Relaxed structures: Fm-3m Cu(100) on P-4m2 HgCdTe2(001) [zincblende (100)]

13 cells of Cu(100) on 4 of HgCdTe2(001), with [05-1] along [010]; the film is strained by +1.3% and +1.3% in the plane and −1.9% along its normal. The learned potential PET-MAD placed the film on the substrate, for up to three pairs of terminations. DFT then relaxed up to 6 Å on each side of the interface, with the rest of the substrate held and the rest of the film rigid, and the same atoms of each slab alone.

The interface (Cd16Cu91Hg16Te32), relaxed in r2SCAN+rVV10:
155
Lattice="0 9.2178 0 -9.2178 0 0 0 0 50.4" pbc="T T F"
Hg 0.001 0.001 7.375
Hg -4.608 4.61 7.375
Te -4.607 1.976 7.483
Te -0.002 2.632 7.493
Te -9.216 6.585 7.483
Te -4.611 7.241 7.493
Cd -6.909 2.296 9.184
Cd -2.306 2.296 9.187
Cd -6.915 6.905 9.187
Cd -2.3 6.905 9.184
Te -6.902 4.601 10.819
Te -2.317 4.601 10.818
Te -6.925 9.21 10.818
Te -2.294 9.21 10.819
Hg -4.609 0 12.466
Hg 0 0 12.466
Hg -4.609 4.609 12.466
Hg 0 4.609 12.466
Te -4.609 2.304 14.112
Te 0 2.304 14.112
Te -4.609 6.913 14.112
Te 0 6.913 14.112
Cd -6.913 2.304 15.743
Cd -2.304 2.304 15.743
Cd -6.913 6.913 15.743
Cd -2.304 6.913 15.743
Te -6.913 0 17.375
Te -2.304 0 17.375
Te -6.913 4.609 17.375
Te -2.304 4.609 17.375
Hg -4.609 0 19.021
Hg 0 0 19.021
Hg -4.609 4.609 19.021
Hg 0 4.609 19.021
Te -4.609 2.304 20.667
Te 0 2.304 20.667
Te -4.609 6.913 20.667
Te 0 6.913 20.667
Cd -6.913 2.304 22.299
Cd -2.304 2.304 22.299
Cd -6.913 6.913 22.299
Cd -2.304 6.913 22.299
Te -6.913 0 23.93
Te -2.304 0 23.93
Te -6.913 4.609 23.93
Te -2.304 4.609 23.93
Hg -4.609 0 25.576
Hg 0 0 25.576
Hg -4.609 4.609 25.576
Hg 0 4.609 25.576
Te -4.607 2.304 27.187
Te -9.179 6.907 27.207
Te -4.796 6.955 27.196
Te -0.037 2.277 27.263
Cd -2.39 6.752 28.563
Cd -6.894 2.454 28.899
Cd -2.339 2.023 28.968
Cd -7.054 7.075 29.073
Te -2.196 4.541 30.34
Te -5.834 4.996 30.486
Te -7.786 0.097 30.697
Hg -4.757 1.478 30.663
Te -2.355 8.708 30.672
Hg -8.66 3.72 30.821
Cu -0.557 9.075 32.609
Cu -6.197 0.582 32.74
Cu -2.71 1.334 32.708
Cu -1.266 3.428 32.743
Cu -3.378 4.852 32.669
Cu -5.5 6.246 32.728
Cu -1.946 6.941 32.701
Cu -7.616 7.646 32.72
Cu -4.102 8.341 32.661
Cu -8.346 1.975 32.75
Cu -6.928 4.154 32.769
Cu -9.057 5.588 32.798
Cu -4.827 2.768 32.862
Cu -0.922 1.626 34.426
Cu -3.734 6.614 34.434
Cu -0.202 7.345 34.446
Cu -5.835 8.021 34.442
Cu -2.313 8.744 34.444
Cu -8.02 0.22 34.463
Cu -4.452 0.914 34.46
Cu -6.6 2.357 34.492
Cu -3.014 3.081 34.468
Cu -8.705 3.774 34.459
Cu -5.141 4.514 34.504
Cu -1.635 5.216 34.475
Cu -7.286 5.937 34.486
Cu -6.229 0.579 36.187
Cu -2.681 1.296 36.195
Cu -8.367 2.002 36.198
Cu -4.8 2.711 36.197
Cu -1.255 3.422 36.192
Cu -6.937 4.144 36.193
Cu -3.384 4.847 36.211
Cu -9.069 5.553 36.201
Cu -5.508 6.275 36.208
Cu -1.974 6.979 36.198
Cu -7.638 7.688 36.2
Cu -4.084 8.386 36.196
Cu -0.558 9.1 36.197
Cu -7.997 0.236 37.932
Cu -4.452 0.945 37.932
Cu -0.907 1.654 37.932
Cu -6.579 2.363 37.932
Cu -3.034 3.072 37.932
Cu -8.707 3.781 37.932
Cu -5.161 4.49 37.932
Cu -1.616 5.199 37.932
Cu -7.288 5.909 37.932
Cu -3.743 6.618 37.932
Cu -0.198 7.327 37.932
Cu -5.87 8.036 37.932
Cu -2.325 8.745 37.932
Cu -6.225 0.591 39.651
Cu -2.68 1.3 39.651
Cu -8.352 2.009 39.651
Cu -4.807 2.718 39.651
Cu -1.262 3.427 39.651
Cu -6.934 4.136 39.651
Cu -3.389 4.845 39.651
Cu -9.062 5.554 39.651
Cu -5.516 6.263 39.651
Cu -1.971 6.973 39.651
Cu -7.643 7.682 39.651
Cu -4.098 8.391 39.651
Cu -0.553 9.1 39.651
Cu -8 0.234 41.399
Cu -4.455 0.944 41.399
Cu -0.91 1.653 41.399
Cu -6.582 2.362 41.399
Cu -3.037 3.071 41.399
Cu -8.709 3.78 41.399
Cu -5.164 4.489 41.399
Cu -1.619 5.198 41.399
Cu -7.291 5.907 41.399
Cu -3.746 6.616 41.399
Cu -0.201 7.325 41.399
Cu -5.873 8.034 41.399
Cu -2.328 8.743 41.399
Cu -6.228 0.588 43.084
Cu -2.682 1.297 43.084
Cu -8.355 2.006 43.084
Cu -4.809 2.715 43.084
Cu -1.264 3.424 43.084
Cu -6.937 4.133 43.084
Cu -3.391 4.843 43.084
Cu -9.064 5.552 43.084
Cu -5.519 6.261 43.084
Cu -1.973 6.97 43.084
Cu -7.646 7.679 43.084
Cu -4.1 8.388 43.084
Cu -0.555 9.097 43.084

The strained slab of Fm-3m Cu(100) alone (Cu91), relaxed in r2SCAN+rVV10:
91
Lattice="0 9.2178 0 -9.2178 0 0 0 0 24" pbc="T T F"
Cu -6.239 0.596 6.809
Cu -2.695 1.305 6.808
Cu -8.366 2.014 6.809
Cu -4.822 2.724 6.809
Cu -1.275 3.433 6.809
Cu -6.949 4.142 6.81
Cu -3.403 4.85 6.809
Cu -9.075 5.56 6.81
Cu -5.53 6.267 6.81
Cu -1.985 6.976 6.809
Cu -7.657 7.686 6.809
Cu -4.112 8.394 6.809
Cu -0.567 9.104 6.808
Cu -8.012 0.241 8.507
Cu -4.466 0.95 8.507
Cu -0.921 1.659 8.506
Cu -6.594 2.368 8.508
Cu -3.048 3.077 8.507
Cu -8.721 3.786 8.508
Cu -5.175 4.496 8.509
Cu -1.63 5.205 8.508
Cu -7.303 5.914 8.509
Cu -3.757 6.623 8.508
Cu -0.212 7.332 8.508
Cu -5.884 8.041 8.508
Cu -2.339 8.75 8.506
Cu -6.239 0.596 10.255
Cu -2.693 1.305 10.255
Cu -8.366 2.014 10.255
Cu -4.82 2.723 10.255
Cu -1.275 3.432 10.255
Cu -6.948 4.141 10.255
Cu -3.402 4.85 10.255
Cu -9.075 5.559 10.255
Cu -5.529 6.269 10.255
Cu -1.984 6.978 10.255
Cu -7.657 7.687 10.255
Cu -4.111 8.396 10.255
Cu -0.567 9.105 10.255
Cu -8.011 0.241 12.002
Cu -4.466 0.951 12.002
Cu -0.92 1.66 12.002
Cu -6.593 2.369 12.002
Cu -3.047 3.078 12.002
Cu -8.72 3.787 12.002
Cu -5.175 4.496 12.002
Cu -1.629 5.205 12.002
Cu -7.302 5.914 12.002
Cu -3.756 6.623 12.002
Cu -0.211 7.332 12.002
Cu -5.884 8.041 12.002
Cu -2.338 8.75 12.002
Cu -6.239 0.597 13.721
Cu -2.693 1.306 13.721
Cu -8.366 2.015 13.721
Cu -4.821 2.724 13.721
Cu -1.275 3.433 13.721
Cu -6.948 4.142 13.721
Cu -3.403 4.851 13.721
Cu -9.075 5.56 13.721
Cu -5.53 6.269 13.721
Cu -1.984 6.978 13.721
Cu -7.657 7.687 13.721
Cu -4.112 8.396 13.721
Cu -0.566 9.105 13.721
Cu -8.014 0.24 15.469
Cu -4.468 0.949 15.469
Cu -0.923 1.658 15.469
Cu -6.595 2.367 15.469
Cu -3.05 3.076 15.469
Cu -8.723 3.785 15.469
Cu -5.177 4.494 15.469
Cu -1.632 5.203 15.469
Cu -7.305 5.912 15.469
Cu -3.759 6.622 15.469
Cu -0.214 7.33 15.469
Cu -5.886 8.04 15.469
Cu -2.341 8.749 15.469
Cu -6.241 0.594 17.154
Cu -2.696 1.303 17.154
Cu -8.368 2.012 17.154
Cu -4.823 2.721 17.154
Cu -1.278 3.43 17.154
Cu -6.95 4.139 17.154
Cu -3.405 4.848 17.154
Cu -9.077 5.557 17.154
Cu -5.532 6.266 17.154
Cu -1.987 6.975 17.154
Cu -7.659 7.684 17.154
Cu -4.114 8.393 17.154
Cu -0.569 9.102 17.154
